Relaxed structures from a DFT study of interstitial H in amorphous In-Ga-Zn oxide (In:Ga:Zn = 1:2:1)

They can include metastable forms and reference structures, such as a clean host or a free molecule. Learned potentials proposed many of the starting structures, and made any amorphous part.

A periodic cell (Ga36HIn18O99Zn18, charge +1), relaxed in r2SCAN:
172
Lattice="13.0226 0 0 0 13.0226 0 0 0 13.0226" pbc="T T T"
O 0.821 12.099 0.174
Zn 7.048 1.522 0.286
O 2.016 6.467 0.428
O 6.523 9.155 0.452
Ga 6.007 7.383 0.599
Zn 9.005 6.867 0.699
O 4.039 11.075 0.757
O 10.885 2.825 0.879
O 7.334 3.526 0.937
Ga 10.9 9.142 1.036
O 6.008 12.975 1.049
Zn 2.183 11.021 1.158
O 1.436 9.275 1.323
O 8.651 1.142 1.492
O 9.896 5.359 1.634
O 11.963 7.652 1.555
O 4.568 2.411 1.737
In 12.349 12.202 1.663
O 9.295 8.514 1.752
In 5.924 10.799 1.779
In 9.119 3.155 2.093
In 5.573 4.399 2.091
O 11.667 10.376 2.124
In 1.608 5.534 2.228
O 5.758 6.566 2.231
O 8.057 11.328 2.183
Zn 12.439 2.889 2.326
Ga 11.467 6.07 2.352
O 12.754 4.781 2.458
O 1.384 2.335 2.644
Zn 5.033 0.622 2.662
O 3.337 4.606 2.696
Zn 0.275 8.583 2.721
Ga 8.217 0.024 2.855
Ga 8.464 9.66 2.938
O 12.286 0.86 2.961
Ga 3.156 2.793 2.96
O 1.084 11.911 3.037
O 6.707 9.213 3.186
Ga 1.204 0.745 3.585
O 10.699 3.026 3.596
O 1.175 7.021 3.559
O 5.119 11.712 3.55
Ga 5.677 7.793 3.66
O 6.775 0.772 3.8
O 3.424 1.139 3.822
O 8.079 3.895 3.816
O 4.066 8.683 3.781
O 5.282 3.675 4.049
O 9.652 0.05 4.076
O 11.122 6.413 4.208
Ga 10.99 1.318 4.266
Zn 3.757 10.582 4.332
O 9.494 9.759 4.447
O 12.566 9.146 4.493
Ga 0.354 10.849 4.473
Zn 10.752 8.356 4.64
In 9.712 4.801 4.743
In 2.642 7.697 4.896
In 6.836 2.626 5.011
O 5.928 6.668 5.077
O 1.978 10.176 5.087
Ga 5.961 12.437 5.118
Ga 4.967 5.08 5.217
Zn 12.891 5.984 5.288
O 1.243 0.735 5.417
O 0.651 4.206 5.521
In 9.75 11.547 5.478
O 12.144 11.693 5.543
O 3.285 5.639 5.579
O 7.503 11.661 5.772
In 3.309 0.839 5.951
O 11.635 1.319 5.962
O 4.088 11.864 5.989
O 8.935 6.289 6.069
O 5.635 1.006 6.186
O 1.092 7.23 6.224
Zn 12.277 3.148 6.316
O 10.409 3.745 6.322
Ga 2.233 4.324 6.409
Zn 12.857 8.714 6.462
Ga 12.895 0.041 6.637
O 8.093 2.026 6.556
O 3.32 2.837 6.632
O 6.05 4.357 6.571
Zn 7.115 6.096 6.614
O 3.572 8.617 6.691
O 10.867 8.564 6.822
O 11.873 6.038 7.149
In 2.615 10.621 7.106
Ga 10.242 6.772 7.272
Ga 9.485 2.813 7.529
Zn 7.182 10.898 7.526
O 10.183 11.524 7.535
Ga 6.979 0.963 7.601
O 1.432 12.377 7.566
Zn 4.913 3.234 7.738
Ga 5.02 8.425 7.82
O 0.93 9.376 7.92
O 6.481 7.328 8.027
In 2.139 7.389 8.021
O 8.398 9.463 8.014
O 2.067 5.144 8.117
Ga 10.19 9.772 8.092
O 12.462 3.292 8.215
O 5.487 10.167 8.197
O 12.228 0.294 8.486
O 7.349 12.508 8.564
O 9.46 1.384 8.726
O 6.137 2.051 8.795
In 12.893 5.226 8.822
Ga 10.456 12.876 8.846
O 9.224 6.813 8.899
O 9.166 3.975 8.951
Ga 7.846 8.046 8.999
O 3.896 7.74 9.094
O 2.879 10.986 9.225
Ga 1.312 12.092 9.396
O 4.077 3.411 9.554
O 0.768 7.077 9.574
In 12.827 2.009 9.718
O 10.922 9.185 9.692
Ga 4.61 10.79 9.723
Ga 2.663 4.505 9.814
In 0.068 9.028 9.858
Ga 9.665 5.368 10.023
O 11.425 5.811 10.204
O 0.998 3.85 10.344
Ga 5.547 2.706 10.399
O 0.229 10.994 10.407
Zn 7.005 12.732 10.408
O 1.246 0.604 10.463
In 8.932 2.562 10.519
O 10.235 12.065 10.47
O 5.087 12.319 10.586
O 3.273 5.882 10.838
H 1.827 7.719 10.778
O 8.056 8.69 10.753
O 11.049 2.149 10.946
O 6.989 3.717 10.857
Ga 4.044 7.781 10.912
O 5.162 9.381 10.858
Ga 9.877 8.904 11.207
O 2.297 8.435 11.298
Zn 11.807 11.48 11.495
O 8.08 0.962 11.615
O 9.223 4.549 11.66
Ga 6.766 9.655 11.731
Ga 11.929 6.672 11.775
O 7.424 11.343 11.816
O 12.826 8.259 11.929
O 5.302 1.825 12.008
O 10.226 7.389 12.201
Ga 1.35 0.613 12.331
Zn 0.746 3.91 12.296
In 9.19 12.246 12.336
Ga 7.069 4.613 12.433
O 10.414 10.171 12.484
In 4.604 12.684 12.543
Ga 11.437 1.637 12.644
Ga 3.513 5.564 12.635
O 4.525 7.229 12.601
O 0.219 2.004 12.734
O 12.42 5.218 12.745
O 2.61 3.881 12.837
O 3.013 0.949 12.937
Zn 10.661 4.493 12.919
O 7.365 6.385 12.859
Ga 3.93 2.627 13.021
O 5.116 4.562 13.014
Ga 1.388 8.136 12.955
O 11.114 12.857 13.01

A periodic cell (Ga36HIn18O99Zn18, charge +1), relaxed in HSE06:
172
Lattice="13.0226 0 0 0 13.0226 0 0 0 13.0226" pbc="T T T"
O 0.812 12.11 0.175
Zn 7.066 1.525 0.297
O 2.038 6.47 0.436
O 6.495 9.168 0.445
Ga 6.001 7.392 0.599
Zn 9.016 6.865 0.701
O 4.043 11.099 0.775
O 10.877 2.818 0.881
O 7.328 3.545 0.959
Ga 10.89 9.147 1.038
O 6.008 12.981 1.048
Zn 2.177 11.013 1.136
O 1.425 9.273 1.291
O 8.637 1.179 1.537
O 9.911 5.36 1.637
O 11.942 7.658 1.57
In 12.337 12.191 1.648
O 4.544 2.412 1.719
O 9.279 8.534 1.734
In 5.92 10.808 1.792
In 9.121 3.171 2.109
In 5.531 4.402 2.079
O 11.649 10.385 2.114
In 1.626 5.557 2.235
O 5.718 6.571 2.222
O 8.032 11.337 2.222
Zn 12.426 2.903 2.338
O 12.778 4.798 2.441
Ga 11.475 6.068 2.364
O 1.353 2.286 2.646
Zn 5.048 0.634 2.671
O 3.31 4.569 2.707
Zn 0.283 8.578 2.708
Ga 8.214 0.034 2.87
Ga 3.115 2.76 2.923
Ga 8.453 9.663 2.938
O 12.258 0.827 2.955
O 1.057 11.899 3.035
O 6.701 9.202 3.167
O 1.22 7.049 3.543
Ga 1.136 0.717 3.593
O 10.722 3.024 3.595
O 5.126 11.711 3.563
Ga 5.672 7.792 3.655
O 6.775 0.778 3.816
O 3.459 1.163 3.824
O 4.069 8.683 3.813
O 8.13 3.878 3.851
O 5.34 3.712 4.034
O 9.636 0.057 4.105
O 11.125 6.4 4.218
Ga 10.982 1.314 4.263
O 9.487 9.757 4.443
Zn 3.765 10.58 4.361
O 12.572 9.147 4.485
Ga 0.35 10.85 4.479
Zn 10.761 8.366 4.646
In 9.73 4.799 4.772
In 2.652 7.689 4.911
In 6.847 2.632 5.006
O 5.935 6.675 5.071
O 1.97 10.19 5.104
Ga 5.966 12.442 5.12
Ga 4.983 5.087 5.213
Zn 12.881 5.972 5.332
O 1.265 0.689 5.412
O 0.655 4.204 5.539
In 9.725 11.539 5.474
O 12.138 11.681 5.547
O 3.296 5.633 5.567
O 7.496 11.652 5.776
In 3.324 0.853 5.919
O 11.677 1.317 5.931
O 4.077 11.879 5.999
O 8.946 6.277 6.088
O 5.634 1.005 6.184
O 1.099 7.231 6.223
Zn 12.278 3.137 6.339
O 10.403 3.716 6.329
Ga 2.244 4.327 6.406
Zn 12.873 8.726 6.454
Ga 12.893 0.024 6.633
O 8.066 2.042 6.573
O 3.313 2.83 6.636
O 6.043 4.367 6.574
Zn 7.112 6.111 6.615
O 3.566 8.624 6.704
O 10.873 8.563 6.829
In 2.606 10.633 7.107
O 11.866 6.032 7.165
Ga 10.244 6.78 7.285
Ga 9.455 2.822 7.542
Zn 7.183 10.903 7.541
O 10.172 11.522 7.52
Ga 6.954 0.973 7.605
O 1.397 12.345 7.579
Zn 4.907 3.241 7.739
Ga 5.015 8.434 7.829
O 0.938 9.364 7.928
O 6.483 7.348 8.028
In 2.14 7.396 8.02
O 8.405 9.466 8.03
O 2.072 5.151 8.109
Ga 10.191 9.777 8.09
O 12.477 3.301 8.231
O 5.486 10.17 8.206
O 12.21 0.317 8.465
O 7.334 12.523 8.565
O 9.457 1.393 8.734
O 6.119 2.05 8.805
In 12.901 5.226 8.825
Ga 10.451 12.886 8.82
O 9.224 6.813 8.906
O 9.156 3.976 8.964
Ga 7.85 8.047 9.004
O 3.896 7.729 9.089
O 2.892 11.001 9.215
Ga 1.316 12.076 9.402
O 4.092 3.44 9.559
O 0.774 7.077 9.56
In 12.814 2.003 9.711
O 10.924 9.183 9.686
Ga 4.611 10.79 9.729
Ga 2.664 4.511 9.804
In 0.06 9.013 9.847
Ga 9.673 5.367 10.026
O 11.43 5.817 10.189
O 1.009 3.842 10.33
Ga 5.554 2.729 10.402
O 0.243 10.966 10.405
O 10.266 12.057 10.437
Zn 6.988 12.742 10.411
O 1.214 0.59 10.458
In 8.946 2.571 10.531
O 5.085 12.299 10.621
O 3.266 5.884 10.832
H 1.835 7.726 10.763
O 8.06 8.684 10.758
O 5.172 9.375 10.848
O 11.053 2.137 10.95
O 7 3.719 10.882
Ga 4.049 7.779 10.903
Ga 9.882 8.891 11.2
O 2.306 8.428 11.29
Zn 11.82 11.46 11.485
O 8.098 0.965 11.616
O 9.245 4.544 11.653
Ga 6.769 9.657 11.729
Ga 11.928 6.662 11.764
O 7.456 11.332 11.79
O 12.841 8.234 11.91
O 5.302 1.835 12
O 10.232 7.381 12.192
Ga 1.341 0.614 12.322
Zn 0.753 3.901 12.277
In 9.215 12.242 12.257
Ga 7.054 4.617 12.454
O 10.43 10.158 12.466
Ga 11.435 1.634 12.649
Ga 3.514 5.564 12.62
O 4.54 7.218 12.578
In 4.603 12.694 12.559
O 0.215 1.999 12.728
O 12.425 5.211 12.723
O 2.619 3.882 12.822
O 3.01 0.949 12.897
Zn 10.67 4.489 12.93
O 7.363 6.384 12.882
Ga 1.395 8.123 12.937
Ga 3.926 2.622 13.002
O 5.113 4.569 13.015
O 11.099 12.855 13

A periodic cell (Ga36HIn18O99Zn18, charge +1), relaxed in r2SCAN:
172
Lattice="13.0226 0 0 0 13.0226 0 0 0 13.0226" pbc="T T T"
O 11.037 12.923 0.126
O 0.905 12.114 0.227
Zn 7.083 1.53 0.311
O 2.081 6.522 0.439
O 6.535 9.173 0.45
Ga 6.016 7.401 0.56
Zn 9.02 6.876 0.685
O 4.078 11.089 0.752
O 10.894 2.874 0.871
O 7.332 3.545 0.924
Ga 10.904 9.163 1.036
O 6.014 13.009 1.041
Zn 2.225 10.98 1.125
O 1.44 9.274 1.391
O 8.644 1.199 1.543
O 9.892 5.37 1.623
O 11.943 7.668 1.557
In 12.367 12.178 1.617
O 4.556 2.433 1.71
O 9.284 8.531 1.722
In 5.944 10.819 1.773
In 9.135 3.202 2.092
In 5.553 4.42 2.053
O 11.65 10.379 2.149
In 1.609 5.561 2.197
O 5.741 6.587 2.192
O 8.07 11.348 2.186
Zn 12.434 2.903 2.323
Ga 11.461 6.082 2.337
O 12.757 4.799 2.438
O 1.376 2.327 2.637
Zn 5.036 0.644 2.656
O 3.324 4.609 2.68
Zn 0.243 8.592 2.734
Ga 8.229 0.041 2.87
O 12.267 0.861 2.943
Ga 3.142 2.794 2.944
Ga 8.469 9.668 2.928
O 1.055 11.91 3.078
O 6.707 9.237 3.182
O 5.115 11.726 3.533
Ga 1.136 0.742 3.573
O 10.716 3.049 3.602
O 1.136 7.001 3.572
Ga 5.657 7.82 3.616
O 4.041 8.698 3.733
O 6.774 0.781 3.804
O 3.464 1.174 3.83
O 8.097 3.918 3.826
O 5.298 3.709 4.025
O 9.639 0.066 4.108
Ga 10.985 1.328 4.249
O 11.103 6.429 4.186
Zn 3.741 10.596 4.296
O 9.489 9.754 4.447
O 12.575 9.125 4.542
Ga 0.346 10.83 4.489
Zn 10.768 8.373 4.647
In 9.72 4.836 4.759
In 2.607 7.75 4.876
In 6.839 2.638 4.97
O 5.917 6.701 5.035
O 1.985 10.15 5.085
Ga 5.949 12.434 5.103
Ga 4.953 5.124 5.168
Zn 12.918 6.011 5.189
O 1.227 0.775 5.402
O 0.62 4.21 5.502
In 9.768 11.538 5.478
O 3.26 5.633 5.553
O 12.14 11.678 5.566
O 7.497 11.686 5.773
In 3.284 0.824 5.936
O 11.624 1.31 5.949
O 4.08 11.855 5.967
O 8.911 6.327 6.073
O 5.59 1.011 6.153
O 1.08 7.226 6.216
Zn 12.245 3.14 6.289
O 10.37 3.719 6.313
Ga 2.211 4.305 6.365
Ga 12.896 0.047 6.62
O 7.967 2.117 6.638
O 6.017 4.43 6.555
Zn 7.083 6.166 6.58
Zn 12.853 8.692 6.581
O 3.265 2.811 6.699
O 3.613 8.585 6.663
O 10.867 8.61 6.876
O 11.806 6.047 7.043
In 2.645 10.605 7.103
Ga 10.209 6.831 7.271
Ga 9.415 2.865 7.543
Zn 7.198 10.929 7.528
O 10.15 11.541 7.54
O 1.443 12.385 7.527
Ga 6.863 0.971 7.594
Zn 4.901 3.278 7.624
Ga 5.01 8.467 7.854
In 2.182 7.33 7.975
O 6.45 7.336 8.048
O 1.063 9.332 7.957
O 8.389 9.484 8.042
O 2.078 5.109 8.079
O 12.493 3.293 8.183
Ga 10.189 9.803 8.162
O 5.482 10.219 8.173
O 12.225 0.295 8.475
O 7.335 12.56 8.566
O 9.46 1.44 8.728
O 5.823 1.977 8.745
In 12.808 5.258 8.7
Ga 10.432 12.926 8.794
O 9.235 6.866 8.927
O 9.147 4.014 8.977
Ga 7.816 8.063 9.009
O 3.851 7.838 9.13
O 2.907 11.046 9.215
Ga 1.319 12.131 9.362
O 0.761 6.971 9.488
O 4.3 3.9 9.64
In 12.814 2.011 9.707
Ga 4.639 10.866 9.715
Ga 2.477 4.661 9.848
O 10.904 9.339 9.795
H 4.694 4.762 9.88
Ga 9.646 5.406 10.051
In 0.731 8.984 10.08
O 11.425 5.756 10.182
O 1.263 0.632 10.437
Ga 5.635 2.645 10.403
O 0.985 3.785 10.364
O 0.298 10.976 10.354
O 10.156 12.149 10.43
Zn 7.082 12.718 10.435
In 9.01 2.575 10.553
O 5.139 12.381 10.589
O 7.005 3.744 10.803
O 3.236 5.968 10.828
O 8.011 8.644 10.777
O 5.191 9.462 10.835
O 11.084 2.165 10.972
Ga 3.907 7.979 10.962
Zn 11.581 11.016 10.968
Ga 9.831 8.802 11.207
O 2.38 8.863 11.465
O 8.101 0.993 11.632
O 9.212 4.549 11.679
Ga 12.012 6.673 11.692
Ga 6.772 9.686 11.736
O 7.485 11.352 11.828
O 12.891 8.245 11.941
O 5.29 1.858 11.992
O 10.25 7.29 12.143
Ga 1.344 0.591 12.311
Zn 0.734 3.871 12.325
Ga 7.106 4.62 12.413
In 9.256 12.238 12.371
O 4.552 7.264 12.54
O 10.378 10.12 12.457
In 4.605 12.701 12.541
Ga 3.534 5.617 12.616
Ga 11.437 1.628 12.682
O 12.458 5.234 12.716
O 0.224 1.981 12.757
O 2.619 3.926 12.79
O 7.381 6.394 12.843
O 3.017 0.98 12.878
Zn 10.695 4.534 12.904
Ga 3.911 2.653 13.002
O 5.126 4.591 12.968
Ga 1.483 8.201 12.95

A periodic cell (Ga36HIn18O99Zn18, charge +1), relaxed in HSE06:
172
Lattice="13.0226 0 0 0 13.0226 0 0 0 13.0226" pbc="T T T"
O 11.016 12.931 0.138
O 0.9 12.123 0.235
Zn 7.109 1.532 0.32
O 2.108 6.517 0.449
O 6.506 9.185 0.444
Ga 6.011 7.407 0.559
Zn 9.028 6.872 0.696
O 4.088 11.113 0.761
O 10.887 2.871 0.876
O 7.331 3.558 0.942
Ga 10.887 9.161 1.034
O 6.02 13.018 1.036
Zn 2.226 10.961 1.082
O 1.441 9.262 1.367
O 8.638 1.229 1.587
O 9.908 5.368 1.627
O 11.924 7.669 1.563
In 12.357 12.165 1.605
O 4.533 2.434 1.691
O 9.268 8.546 1.716
In 5.94 10.828 1.786
In 5.517 4.421 2.039
In 9.14 3.217 2.108
O 11.646 10.374 2.129
In 1.632 5.583 2.211
O 5.699 6.593 2.183
O 8.046 11.356 2.225
Zn 12.427 2.914 2.332
Ga 11.473 6.076 2.343
O 12.785 4.813 2.412
Zn 5.061 0.659 2.662
O 1.353 2.276 2.653
O 3.302 4.571 2.692
Zn 0.238 8.594 2.719
Ga 8.233 0.049 2.885
O 12.234 0.833 2.936
Ga 3.11 2.76 2.916
Ga 8.455 9.67 2.934
O 1.016 11.897 3.088
O 6.698 9.228 3.165
O 5.126 11.729 3.546
Ga 1.06 0.712 3.59
O 10.739 3.051 3.603
O 1.156 7.019 3.568
Ga 5.644 7.821 3.61
O 6.783 0.791 3.82
O 3.525 1.208 3.84
O 4.038 8.702 3.757
O 8.148 3.903 3.859
O 5.359 3.75 4.008
O 9.628 0.074 4.138
Ga 10.976 1.33 4.248
O 11.107 6.417 4.188
Zn 3.752 10.599 4.329
O 9.485 9.755 4.445
O 12.578 9.124 4.541
Ga 0.338 10.827 4.505
Zn 10.773 8.379 4.652
In 9.739 4.837 4.785
In 2.604 7.764 4.886
In 6.852 2.648 4.964
O 5.921 6.711 5.025
O 1.976 10.154 5.102
Ga 5.962 12.443 5.102
Ga 4.963 5.135 5.161
Zn 12.925 6.01 5.2
O 1.254 0.726 5.403
O 0.624 4.213 5.513
O 3.267 5.633 5.535
In 9.75 11.532 5.476
O 12.128 11.67 5.573
O 7.494 11.675 5.773
In 3.306 0.839 5.904
O 11.671 1.315 5.919
O 4.063 11.867 5.978
O 8.919 6.32 6.083
O 5.594 1.006 6.154
O 1.087 7.228 6.217
Zn 12.247 3.141 6.312
O 10.362 3.696 6.322
Ga 2.222 4.31 6.354
Ga 12.893 0.033 6.621
O 6.006 4.445 6.556
Zn 7.079 6.183 6.574
Zn 12.86 8.691 6.593
O 7.938 2.139 6.654
O 3.265 2.811 6.688
O 3.61 8.59 6.672
O 10.867 8.611 6.886
O 11.798 6.05 7.048
In 2.633 10.614 7.107
Ga 10.207 6.838 7.281
Zn 7.192 10.94 7.537
O 10.134 11.543 7.53
O 1.399 12.344 7.545
Ga 6.84 0.988 7.602
Ga 9.389 2.873 7.554
Zn 4.891 3.294 7.627
Ga 5.007 8.477 7.858
In 2.196 7.324 7.965
O 6.448 7.353 8.045
O 1.083 9.313 7.969
O 2.094 5.111 8.068
O 8.379 9.485 8.051
O 12.506 3.312 8.201
Ga 10.173 9.807 8.156
O 5.477 10.223 8.179
O 12.204 0.326 8.456
O 7.317 12.578 8.566
O 9.452 1.447 8.734
In 12.807 5.271 8.692
O 5.808 1.992 8.754
Ga 10.427 12.937 8.774
O 9.224 6.859 8.926
O 9.141 4.011 8.989
Ga 7.813 8.063 9.011
O 3.854 7.829 9.127
O 2.917 11.063 9.21
Ga 1.319 12.114 9.373
O 0.78 6.958 9.467
O 4.306 3.92 9.642
In 12.804 2.011 9.702
Ga 4.64 10.87 9.718
Ga 2.471 4.66 9.835
O 10.868 9.332 9.788
H 4.668 4.789 9.89
Ga 9.651 5.404 10.05
In 0.773 8.961 10.079
O 11.423 5.78 10.161
O 0.31 10.939 10.348
O 1.224 0.614 10.437
Ga 5.637 2.677 10.403
O 1.004 3.761 10.356
O 10.193 12.147 10.405
Zn 7.076 12.723 10.44
In 9.022 2.581 10.562
O 5.145 12.363 10.62
O 7.018 3.743 10.828
O 3.235 5.959 10.817
O 8 8.63 10.781
O 5.197 9.463 10.826
Zn 11.585 10.966 10.932
O 11.086 2.156 10.978
Ga 3.924 7.979 10.953
Ga 9.816 8.793 11.207
O 2.397 8.849 11.466
O 8.123 0.993 11.633
O 9.228 4.55 11.672
Ga 12.004 6.668 11.686
Ga 6.771 9.69 11.736
O 7.525 11.337 11.803
O 12.917 8.216 11.918
O 5.285 1.869 11.976
O 10.255 7.294 12.148
Ga 1.333 0.59 12.307
Zn 0.743 3.863 12.31
In 9.287 12.232 12.308
Ga 7.099 4.623 12.433
O 10.382 10.107 12.444
O 4.573 7.247 12.51
Ga 3.54 5.612 12.598
In 4.609 12.715 12.552
Ga 11.434 1.629 12.691
O 12.459 5.226 12.687
O 3.015 0.976 12.837
O 0.219 1.976 12.759
O 2.63 3.924 12.777
Zn 10.7 4.529 12.912
O 7.381 6.393 12.869
Ga 1.493 8.18 12.941
Ga 3.906 2.644 12.983
O 5.129 4.598 12.969

A periodic cell (Ga36HIn18O99Zn18, charge -1), relaxed in r2SCAN:
172
Lattice="13.0226 0 0 0 13.0226 0 0 0 13.0226" pbc="T T T"
O 10.919 13.004 0.177
Zn 7.108 1.542 0.302
O 1.041 12.3 0.323
O 2.111 6.594 0.458
O 6.518 9.187 0.451
Ga 5.994 7.418 0.553
Zn 9.009 6.895 0.757
O 4.08 11.134 0.764
O 10.877 2.895 0.865
O 7.337 3.597 0.947
O 6.04 13.009 1.054
Ga 10.761 9.21 1.161
Zn 2.237 11.031 1.201
O 1.383 9.333 1.35
In 12.332 12.067 1.455
O 8.592 1.249 1.625
O 9.904 5.37 1.645
O 11.898 7.721 1.573
O 4.572 2.449 1.703
In 5.953 10.835 1.776
O 9.272 8.41 1.999
In 9.134 3.228 2.12
In 5.543 4.426 2.061
In 1.629 5.541 2.158
O 5.689 6.595 2.178
Zn 12.425 2.895 2.283
Ga 11.48 6.095 2.327
O 11.462 10.448 2.284
O 8.052 11.335 2.282
O 12.769 4.798 2.421
O 1.37 2.268 2.57
Zn 5.084 0.664 2.67
O 3.308 4.574 2.729
Zn 0.268 8.56 2.714
Ga 8.234 0.042 2.917
O 12.23 0.807 2.865
Ga 3.125 2.751 2.915
O 1.026 11.847 3.023
Ga 8.426 9.668 3.061
O 6.661 9.237 3.219
Ga 1.049 0.683 3.475
O 1.161 6.991 3.534
O 5.133 11.723 3.542
O 10.749 3.041 3.596
Ga 5.635 7.8 3.624
O 4.022 8.684 3.707
O 3.532 1.183 3.825
O 6.776 0.778 3.853
O 8.126 3.924 3.874
O 5.345 3.724 4.027
O 9.642 0.054 4.155
Ga 11.001 1.303 4.209
O 11.132 6.422 4.188
Zn 3.756 10.589 4.278
O 12.578 9.1 4.525
Ga 0.331 10.81 4.459
Zn 10.766 8.371 4.59
O 9.454 9.733 4.578
In 9.75 4.838 4.784
In 2.608 7.738 4.866
In 6.843 2.644 5.019
O 5.934 6.675 5.03
O 1.989 10.157 5.051
Ga 5.948 12.436 5.137
Ga 4.963 5.098 5.197
Zn 12.913 5.994 5.213
O 1.221 0.759 5.292
O 0.645 4.203 5.482
In 9.796 11.541 5.545
O 3.279 5.647 5.557
O 12.169 11.662 5.583
O 7.504 11.676 5.8
In 3.258 0.819 5.914
O 11.654 1.309 5.907
O 4.098 11.854 5.946
O 8.939 6.334 6.085
O 5.602 1.008 6.204
O 1.085 7.218 6.194
Zn 12.268 3.138 6.275
O 10.393 3.7 6.32
Ga 2.231 4.309 6.362
Ga 12.938 0.071 6.577
O 8.056 2.037 6.595
O 3.297 2.817 6.624
O 6.021 4.389 6.58
Zn 7.105 6.126 6.585
O 3.648 8.594 6.625
Zn 12.861 8.69 6.577
O 10.911 8.617 6.968
O 11.819 6.011 7.051
In 2.668 10.613 7.071
Ga 10.244 6.84 7.29
O 1.554 12.499 7.449
Ga 9.468 2.799 7.542
Ga 6.918 0.968 7.606
Zn 7.234 10.916 7.561
O 10.211 11.524 7.602
Zn 4.868 3.255 7.738
Ga 5.028 8.475 7.833
O 1.121 9.343 7.886
In 2.195 7.327 7.961
O 6.478 7.36 8
O 2.097 5.116 8.071
O 8.438 9.493 8.097
O 12.509 3.295 8.167
O 5.499 10.221 8.182
Ga 10.244 9.801 8.282
O 12.308 0.342 8.437
O 7.326 12.542 8.591
O 9.519 1.378 8.735
In 12.867 5.247 8.729
O 6.096 2.082 8.79
O 9.226 6.827 8.919
Ga 10.555 12.896 8.854
O 9.16 3.97 8.957
Ga 7.83 8.05 9.008
O 3.866 7.839 9.099
O 2.925 11.093 9.165
Ga 1.352 12.205 9.282
O 0.695 7.053 9.386
O 4.09 3.504 9.587
In 12.838 2.059 9.726
Ga 4.637 10.891 9.713
Ga 2.634 4.563 9.811
O 10.893 9.303 9.926
Ga 9.651 5.369 10.031
In 0.666 9.023 10.028
O 0.205 11.008 10.008
O 11.425 5.733 10.179
O 0.993 3.86 10.328
O 1.264 0.649 10.432
Ga 5.566 2.765 10.398
Zn 7.01 12.803 10.441
In 8.96 2.556 10.53
O 10.349 12.091 10.484
O 5.076 12.432 10.58
O 7.009 3.784 10.822
O 3.123 5.996 10.815
O 7.952 8.597 10.782
O 5.145 9.488 10.843
O 11.062 2.185 10.944
Ga 3.867 7.976 10.926
Ga 9.764 8.813 11.294
Zn 11.821 11.107 11.268
O 2.353 8.901 11.419
O 8.142 0.964 11.642
O 9.215 4.547 11.673
Ga 11.964 6.682 11.685
Ga 6.744 9.691 11.722
O 7.407 11.376 11.772
O 12.903 8.205 11.89
O 5.399 1.895 12.02
O 10.219 7.27 12.182
Ga 1.389 0.713 12.303
Zn 0.742 3.943 12.275
In 9.257 12.134 12.304
Ga 7.129 4.644 12.417
O 4.568 7.262 12.483
Ga 3.51 5.645 12.572
In 4.616 12.758 12.553
Ga 11.398 1.653 12.658
O 0.191 2.048 12.682
O 12.445 5.268 12.734
O 9.842 10.007 12.709
H 12.275 10.666 12.705
O 3.075 1.104 12.786
O 2.6 3.969 12.857
Zn 10.683 4.554 12.905
O 7.382 6.409 12.893
Ga 1.46 8.243 12.913
Ga 3.992 2.75 12.975
O 5.098 4.594 12.964
